Relaxed surfaces of TiSc2O5 (C2/c)

Miller indices refer to the conventional cell with roughly a = 10.4 Å, b = 5.3 Å, c = 7.3 Å, beta = 111.0°. A slab's termination, or an adsorbate's site, needn't be the most stable one. Unless it was free, the lattice is the bulk crystal's, which may come from another functional.

A (10-1) slab (60 O, 24 Sc and 12 Ti atoms), relaxed in r2SCAN:
96
Lattice="10.216 0 0 0 10.3898 0 0 0 25.2531" pbc="T T F"
O 9.275 1.156 7.548
O 3.495 6.349 7.588
O 1.72 2.264 8.239
O 0.859 7.448 8.264
O 6.741 2.423 8.361
O 6.049 7.634 8.37
Sc 7.674 0.483 8.529
Sc 5.119 5.687 8.522
Sc 2.515 0.426 8.69
Sc 0.057 5.614 8.709
O 9.566 3.726 8.797
O 3.219 8.926 8.804
Ti 10.178 1.878 8.858
O 4.431 3.732 8.903
Ti 2.601 7.071 8.914
O 8.382 8.912 8.902
O 7.153 5.42 9.05
O 5.667 0.213 9.111
O 0.783 0.127 9.431
Ti 5.29 2.109 9.43
Ti 7.522 7.31 9.393
O 1.783 5.309 9.471
Sc 2.581 3.499 9.724
Sc 7.795 3.606 9.719
Sc 4.976 8.804 9.73
Sc 0.048 8.692 9.765
O 8.553 1.461 10.044
O 3.473 1.468 10.067
O 4.258 6.655 10.053
O 9.311 6.654 10.083
O 0.997 2.57 10.927
O 6.141 2.598 10.935
O 1.566 7.788 10.971
O 6.676 7.769 10.952
O 3.459 3.639 11.728
O 8.556 3.655 11.696
O 4.217 8.845 11.687
O 9.315 8.837 11.729
Sc 2.605 1.58 12.018
Sc 7.702 1.568 11.995
Sc 5.036 6.742 12.001
Sc 0.015 6.785 12.009
Ti 0.071 3.119 12.426
O 0.677 4.939 12.412
O 5.839 4.941 12.364
O 6.94 10.131 12.362
O 1.856 10.16 12.401
Ti 2.554 8.363 12.627
Ti 7.662 8.363 12.627
O 4.431 1.398 12.842
Ti 5.037 3.218 12.827
O 9.485 1.395 12.889
O 3.252 6.567 12.852
O 8.384 6.596 12.891
Sc 2.503 4.757 13.235
Sc 5.093 9.942 13.244
Sc 7.622 4.769 13.258
Sc 0.072 9.985 13.252
O 1.649 2.697 13.525
O 6.009 7.89 13.524
O 6.768 2.682 13.557
O 0.891 7.882 13.566
O 9.183 3.739 14.318
O 4.111 3.766 14.326
O 3.542 8.938 14.282
O 8.648 8.958 14.301
O 1.635 4.869 15.186
O 6.771 4.876 15.209
O 0.85 10.071 15.2
O 6.013 10.073 15.17
Sc 7.529 2.73 15.534
Sc 2.527 2.837 15.529
Sc 0.132 7.923 15.523
Sc 5.06 8.034 15.488
O 3.325 1.028 15.782
Ti 10.034 4.228 15.823
O 4.325 6.21 15.822
Ti 7.802 9.417 15.86
O 9.657 6.123 16.143
O 8.171 0.917 16.203
Ti 2.507 9.655 16.339
O 0.677 2.605 16.35
Ti 5.146 4.459 16.396
O 1.889 7.801 16.449
O 6.942 7.815 16.351
Sc 5.051 0.723 16.544
O 5.758 2.611 16.456
Sc 2.593 5.911 16.563
Sc 10.205 0.65 16.731
Sc 7.65 5.854 16.724
O 8.583 3.914 16.892
O 9.275 9.092 16.883
O 3.388 4.072 17.014
O 4.249 9.278 16.989
O 6.049 5.181 17.705
O 1.613 10.378 17.665

A (10-1) slab (100 O, 40 Sc and 20 Ti atoms), relaxed in r2SCAN with the first 60 atoms held:
160
Lattice="10.216 0 0 0 10.3898 0 0 0 32.1551" pbc="T T F"
O 4.352 1.39 12.834
O 9.46 1.39 12.834
O 3.31 6.585 12.834
O 8.418 6.585 12.834
Sc 2.558 4.797 13.338
Sc 7.666 4.797 13.338
Sc 5.104 9.992 13.338
Sc 10.212 9.992 13.338
O 1.666 2.637 13.48
O 6.774 2.637 13.48
O 0.888 7.832 13.48
O 5.996 7.832 13.48
O 4.181 3.696 14.352
O 9.289 3.696 14.352
O 3.481 8.891 14.352
O 8.589 8.891 14.352
O 1.666 4.756 15.224
O 6.774 4.756 15.224
O 0.888 9.951 15.224
O 5.996 9.951 15.224
Sc 2.558 2.596 15.366
Sc 7.666 2.596 15.366
Sc 5.104 7.79 15.366
Sc 10.212 7.79 15.366
O 3.31 0.808 15.87
O 8.418 0.808 15.87
O 4.352 6.003 15.87
O 9.46 6.003 15.87
Ti 0 4.225 16.078
Ti 5.108 4.225 16.078
Ti 2.554 9.419 16.078
Ti 7.662 9.419 16.078
O 0.756 2.447 16.285
O 5.864 2.447 16.285
O 1.798 7.641 16.285
O 6.906 7.641 16.285
Sc 0.004 0.659 16.789
Sc 5.112 0.659 16.789
Sc 2.55 5.854 16.789
Sc 7.658 5.854 16.789
O 3.442 3.693 16.931
O 8.55 3.693 16.931
O 4.22 8.888 16.931
O 9.328 8.888 16.931
O 0.927 4.753 17.803
O 6.035 4.753 17.803
O 1.627 9.948 17.803
O 6.735 9.948 17.803
O 4.22 0.617 18.675
O 9.328 0.617 18.675
O 3.442 5.812 18.675
O 8.55 5.812 18.675
Sc 2.55 3.652 18.817
Sc 7.658 3.652 18.817
Sc 0.004 8.847 18.817
Sc 5.112 8.847 18.817
O 1.798 1.864 19.321
O 6.906 1.864 19.321
O 0.756 7.059 19.321
O 5.864 7.059 19.321
O 9.287 1.226 7.549
O 3.483 6.421 7.546
O 1.702 2.34 8.237
O 0.851 7.536 8.237
O 6.732 2.503 8.354
O 6.038 7.697 8.354
Sc 7.671 0.552 8.493
Sc 5.099 5.746 8.493
Sc 2.496 0.486 8.644
Sc 0.057 5.681 8.644
O 9.545 3.801 8.794
O 3.226 8.995 8.793
Ti 10.175 1.955 8.875
O 4.401 3.793 8.901
Ti 2.595 7.149 8.871
O 8.368 8.988 8.9
O 5.663 0.278 9.079
O 7.107 5.472 9.08
O 0.786 0.183 9.435
Ti 5.27 2.173 9.389
O 1.768 5.378 9.433
Ti 7.499 7.367 9.389
Sc 7.793 3.679 9.746
Sc 4.978 8.874 9.745
Sc 2.541 3.565 9.757
Sc 0.01 8.76 9.756
O 3.46 1.509 10.028
O 8.53 1.52 10.021
O 4.238 6.715 10.02
O 9.31 6.705 10.029
O 0.972 2.624 10.925
O 6.106 2.629 10.931
O 1.581 7.818 10.925
O 6.663 7.823 10.93
O 3.472 3.669 11.739
O 8.563 3.708 11.713
O 4.206 8.901 11.712
O 9.299 8.865 11.74
Sc 7.704 1.545 11.947
Sc 2.535 1.552 11.947
Sc 0.016 6.746 11.948
Sc 5.066 6.741 11.946
O 5.857 4.944 12.41
O 0.757 4.954 12.439
O 1.798 10.149 12.441
O 6.912 10.138 12.407
Ti 0.037 3.172 12.518
Ti 2.513 8.364 12.511
Ti 5.071 3.189 12.7
Ti 7.701 8.386 12.705
Ti 2.515 0.063 19.45
Ti 5.145 5.261 19.456
Ti 7.702 0.085 19.645
Ti 10.179 5.277 19.637
O 4.359 3.506 19.745
O 9.459 3.495 19.716
O 3.304 8.701 19.748
O 8.418 8.69 19.714
Sc 5.15 1.708 20.209
Sc 10.2 1.703 20.207
Sc 2.512 6.904 20.208
Sc 7.681 6.898 20.208
O 1.653 4.741 20.442
O 6.744 4.78 20.416
O 6.01 9.938 20.443
O 0.917 9.973 20.415
O 3.553 0.626 21.225
O 8.635 0.631 21.231
O 4.11 5.821 21.224
O 9.244 5.825 21.23
O 0.906 1.744 22.126
O 5.978 1.734 22.135
O 1.686 6.929 22.134
O 6.756 6.94 22.127
Sc 2.423 4.77 22.41
Sc 7.675 4.885 22.398
Sc 5.238 9.965 22.41
Sc 10.206 10.079 22.399
O 8.448 3.071 22.723
O 9.43 8.266 22.72
Ti 2.717 1.082 22.766
Ti 4.946 6.276 22.766
O 3.109 2.977 23.075
O 4.553 8.171 23.076
Ti 7.621 1.3 23.284
O 5.815 4.656 23.254
Ti 0.041 6.494 23.28
O 1.848 9.851 23.255
O 0.671 4.648 23.361
O 6.99 9.844 23.363
Sc 10.159 2.768 23.511
Sc 7.72 7.963 23.511
Sc 5.117 2.703 23.662
Sc 2.545 7.897 23.662
O 4.178 0.752 23.801
O 3.484 5.946 23.801
O 9.365 0.914 23.918
O 8.514 6.109 23.918
O 6.733 2.029 24.609
O 0.929 7.223 24.606
